Relaxed surfaces of Ni2Zn3Si (Fd-3m)

Miller indices refer to the conventional cell with roughly a = 10.6 Å. A slab's termination, or an adsorbate's site, needn't be the most stable one. Unless it was free, the lattice is the bulk crystal's, which may come from another functional.

A (111) slab (32 Ni, 16 Si and 48 Zn atoms), relaxed in r2SCAN:
96
Lattice="7.489 0 0 0 12.9713 0 0 0 26.2095" pbc="T T F"
Si 1.872 1.095 6.963
Zn 1.872 3.616 7.538
Zn 4.065 12.809 7.528
Zn 7.168 12.809 7.528
Zn 0.299 6.299 7.587
Zn 3.446 6.299 7.587
Zn 5.617 10.078 7.574
Zn 4.308 4.021 8.749
Zn 6.926 4.021 8.749
Zn 1.872 8.227 8.69
Zn 5.617 1.706 8.796
Ni 0.581 1.838 8.775
Ni 3.164 1.838 8.775
Ni 5.617 6.116 8.772
Ni 4.353 8.291 8.757
Ni 6.88 8.291 8.757
Zn 0.536 10.485 8.753
Zn 3.208 10.485 8.753
Ni 1.872 12.563 8.763
Ni 1.872 5.388 9.229
Ni 5.617 11.913 9.195
Si 0.008 0.005 10.091
Si 3.737 0.005 10.091
Si 1.872 3.237 10.103
Si 3.762 6.503 10.101
Si 7.471 6.503 10.101
Si 5.617 9.705 10.088
Ni 1.872 1.081 10.886
Ni 5.617 7.57 10.899
Zn 0.494 8.931 11.142
Zn 3.251 8.931 11.142
Zn 1.872 11.336 11.144
Zn 4.229 2.446 11.156
Zn 7.005 2.446 11.156
Zn 5.617 4.836 11.154
Ni 5.617 0.406 11.348
Ni 0.579 4.671 11.346
Ni 3.166 4.671 11.346
Ni 1.872 6.899 11.331
Ni 4.33 11.139 11.327
Ni 6.903 11.139 11.327
Zn 0.47 0.276 12.731
Zn 3.274 0.276 12.731
Zn 1.872 2.693 12.739
Zn 4.22 6.754 12.744
Zn 7.013 6.754 12.744
Zn 5.617 9.188 12.735
Si 1.872 5.411 13.109
Si 5.617 11.884 13.1
Zn 5.617 1.631 13.47
Zn 4.215 4.048 13.479
Zn 7.019 4.048 13.479
Zn 1.872 8.107 13.474
Zn 0.476 10.541 13.465
Zn 3.269 10.541 13.465
Ni 1.872 3.918 14.862
Ni 0.586 6.156 14.882
Ni 3.159 6.156 14.882
Ni 5.617 10.397 14.879
Ni 4.323 12.624 14.863
Ni 6.91 12.624 14.863
Zn 0.484 1.878 15.054
Zn 3.26 1.878 15.054
Zn 5.617 5.959 15.066
Zn 4.238 8.364 15.067
Zn 6.995 8.364 15.067
Zn 1.872 12.46 15.055
Ni 5.617 3.242 15.323
Ni 1.872 9.725 15.31
Si 5.617 1.086 16.107
Si 3.752 4.319 16.119
Si 7.481 4.319 16.119
Si 1.872 7.59 16.122
Si 0.018 10.792 16.108
Si 3.727 10.792 16.108
Ni 1.872 5.382 17.014
Ni 5.617 11.907 16.981
Ni 4.325 2.486 17.435
Ni 6.908 2.486 17.435
Zn 1.872 2.617 17.414
Ni 5.617 4.732 17.446
Ni 1.872 11.179 17.438
Zn 0.563 0.303 17.461
Zn 3.181 0.303 17.461
Zn 4.281 6.81 17.456
Zn 6.953 6.81 17.456
Ni 0.609 9.004 17.452
Ni 3.136 9.004 17.452
Zn 5.617 9.069 17.52
Zn 1.872 7.217 18.635
Zn 4.043 10.996 18.623
Zn 7.19 10.996 18.623
Zn 5.617 0.708 18.672
Zn 0.321 4.486 18.681
Zn 3.424 4.486 18.681
Si 5.617 3.229 19.246

A (111) slab with CO added as an adsorbate (1 C, 32 Ni, 1 O, 16 Si and 48 Zn atoms), relaxed in r2SCAN with the first 69 atoms held:
98
Lattice="7.489 0 0 0 12.9713 0 0 0 26.2095" pbc="T T F"
Si 1.872 1.095 5.713
Zn 1.872 3.616 6.288
Zn 0.299 6.299 6.337
Zn 3.446 6.299 6.337
Zn 5.617 10.078 6.324
Zn 4.065 12.809 6.278
Zn 7.168 12.809 6.278
Zn 1.872 8.227 7.44
Zn 5.617 1.706 7.546
Ni 0.581 1.838 7.525
Ni 3.164 1.838 7.525
Zn 4.308 4.021 7.499
Zn 6.926 4.021 7.499
Ni 5.617 6.116 7.522
Ni 4.353 8.291 7.507
Ni 6.88 8.291 7.507
Zn 0.536 10.485 7.503
Zn 3.208 10.485 7.503
Ni 1.872 12.563 7.513
Ni 5.617 11.913 7.945
Ni 1.872 5.388 7.979
Si 0.008 0.005 8.841
Si 3.737 0.005 8.841
Si 5.617 9.705 8.838
Si 1.872 3.237 8.853
Si 3.762 6.503 8.851
Si 7.471 6.503 8.851
Ni 1.872 1.081 9.636
Ni 5.617 7.57 9.649
Zn 4.229 2.446 9.906
Zn 7.005 2.446 9.906
Zn 5.617 4.836 9.904
Zn 0.494 8.931 9.892
Zn 3.251 8.931 9.892
Zn 1.872 11.336 9.894
Ni 5.617 0.406 10.098
Ni 0.579 4.671 10.096
Ni 3.166 4.671 10.096
Ni 1.872 6.899 10.081
Ni 4.33 11.139 10.077
Ni 6.903 11.139 10.077
Zn 0.47 0.276 11.481
Zn 3.274 0.276 11.481
Zn 1.872 2.693 11.489
Zn 4.22 6.754 11.494
Zn 7.013 6.754 11.494
Zn 5.617 9.188 11.485
Si 1.872 5.411 11.859
Si 5.617 11.884 11.85
Zn 5.617 1.631 12.22
Zn 4.215 4.048 12.229
Zn 7.019 4.048 12.229
Zn 1.872 8.107 12.224
Zn 0.476 10.541 12.215
Zn 3.269 10.541 12.215
Ni 1.872 3.918 13.612
Ni 0.586 6.156 13.632
Ni 3.159 6.156 13.632
Ni 5.617 10.397 13.629
Ni 4.323 12.624 13.613
Ni 6.91 12.624 13.613
Zn 0.484 1.878 13.804
Zn 3.26 1.878 13.804
Zn 5.617 5.959 13.816
Zn 4.238 8.364 13.817
Zn 6.995 8.364 13.817
Zn 1.872 12.46 13.805
Ni 5.617 3.242 14.073
Ni 1.872 9.725 14.06
Si 5.617 1.103 14.849
Si 3.756 4.309 14.861
Si 7.478 4.309 14.861
Si 1.872 7.589 14.89
Si 0.029 10.789 14.875
Si 3.715 10.789 14.875
Ni 1.872 5.336 15.722
Ni 5.617 11.944 15.653
Zn 0.564 0.293 16.212
Zn 3.181 0.293 16.213
Ni 4.32 2.488 16.189
Ni 6.914 2.488 16.189
Zn 1.872 2.611 16.168
Ni 5.617 4.732 16.195
Zn 4.278 6.807 16.193
Zn 6.957 6.807 16.193
Ni 0.631 9.006 16.339
Ni 3.115 9.006 16.337
Zn 5.617 9.05 16.299
Ni 1.873 11.147 16.337
Zn 5.617 0.705 17.417
Zn 0.307 4.512 17.427
Zn 3.438 4.513 17.427
Zn 1.873 7.015 17.386
Zn 4.214 11.06 17.367
Zn 7.021 11.059 17.367
C 1.875 9.715 17.684
Si 5.617 3.219 17.993
O 1.874 9.716 18.883

A (111) slab with CO added as an adsorbate (1 C, 32 Ni, 1 O, 16 Si and 48 Zn atoms), relaxed in r2SCAN with the first 69 atoms held:
98
Lattice="7.489 0 0 0 12.9713 0 0 0 26.2095" pbc="T T F"
Si 1.872 1.095 5.713
Zn 1.872 3.616 6.288
Zn 0.299 6.299 6.337
Zn 3.446 6.299 6.337
Zn 5.617 10.078 6.324
Zn 4.065 12.809 6.278
Zn 7.168 12.809 6.278
Zn 1.872 8.227 7.44
Zn 5.617 1.706 7.546
Ni 0.581 1.838 7.525
Ni 3.164 1.838 7.525
Zn 4.308 4.021 7.499
Zn 6.926 4.021 7.499
Ni 5.617 6.116 7.522
Ni 4.353 8.291 7.507
Ni 6.88 8.291 7.507
Zn 0.536 10.485 7.503
Zn 3.208 10.485 7.503
Ni 1.872 12.563 7.513
Ni 5.617 11.913 7.945
Ni 1.872 5.388 7.979
Si 0.008 0.005 8.841
Si 3.737 0.005 8.841
Si 5.617 9.705 8.838
Si 1.872 3.237 8.853
Si 3.762 6.503 8.851
Si 7.471 6.503 8.851
Ni 1.872 1.081 9.636
Ni 5.617 7.57 9.649
Zn 4.229 2.446 9.906
Zn 7.005 2.446 9.906
Zn 5.617 4.836 9.904
Zn 0.494 8.931 9.892
Zn 3.251 8.931 9.892
Zn 1.872 11.336 9.894
Ni 5.617 0.406 10.098
Ni 0.579 4.671 10.096
Ni 3.166 4.671 10.096
Ni 1.872 6.899 10.081
Ni 4.33 11.139 10.077
Ni 6.903 11.139 10.077
Zn 0.47 0.276 11.481
Zn 3.274 0.276 11.481
Zn 1.872 2.693 11.489
Zn 4.22 6.754 11.494
Zn 7.013 6.754 11.494
Zn 5.617 9.188 11.485
Si 1.872 5.411 11.859
Si 5.617 11.884 11.85
Zn 5.617 1.631 12.22
Zn 4.215 4.048 12.229
Zn 7.019 4.048 12.229
Zn 1.872 8.107 12.224
Zn 0.476 10.541 12.215
Zn 3.269 10.541 12.215
Ni 1.872 3.918 13.612
Ni 0.586 6.156 13.632
Ni 3.159 6.156 13.632
Ni 5.617 10.397 13.629
Ni 4.323 12.624 13.613
Ni 6.91 12.624 13.613
Zn 0.484 1.878 13.804
Zn 3.26 1.878 13.804
Zn 5.617 5.959 13.816
Zn 4.238 8.364 13.817
Zn 6.995 8.364 13.817
Zn 1.872 12.46 13.805
Ni 5.617 3.242 14.073
Ni 1.872 9.725 14.06
Si 5.617 1.103 14.833
Si 3.752 4.312 14.868
Si 7.481 4.312 14.868
Si 1.872 7.575 14.856
Si 0.036 10.807 14.888
Si 3.709 10.807 14.888
Ni 5.617 11.958 15.708
Ni 1.872 5.36 15.765
Zn 0.517 0.275 16.061
Zn 3.228 0.275 16.061
Ni 4.317 2.473 16.18
Ni 6.917 2.473 16.18
Zn 1.872 2.554 16.198
Ni 5.617 4.698 16.215
Zn 4.238 6.729 16.177
Zn 6.996 6.729 16.177
Ni 0.593 8.956 16.165
Ni 3.152 8.956 16.165
Zn 5.617 8.873 16.282
Ni 1.872 11.16 16.476
Zn 5.617 0.712 17.417
Zn 0.338 4.443 17.434
Zn 3.406 4.443 17.434
Zn 1.872 7.202 17.38
Zn 4.269 10.798 17.36
Zn 6.964 10.798 17.36
Si 5.617 3.191 17.997
C 1.872 11.452 18.196
O 1.872 11.715 19.327
